Relaxed surfaces of Zr2I2Te (R3m)

Miller indices refer to the conventional cell with roughly a = 3.8 Å, c = 33.6 Å. A slab's termination, or an adsorbate's site, needn't be the most stable one. Unless it was free, the lattice is the bulk crystal's, which may come from another functional.

A (0001) slab (2 I, 1 Te and 2 Zr atoms), relaxed in r2SCAN+rVV10:
5
Lattice="3.8153 0 0 -1.9076 3.3041 0 0 0 22.6859" pbc="T T F"
I 0 0 7.5
Zr 1.908 1.101 9.459
Te 0 0 11.343
Zr 1.908 1.101 13.227
I 0 0 15.186
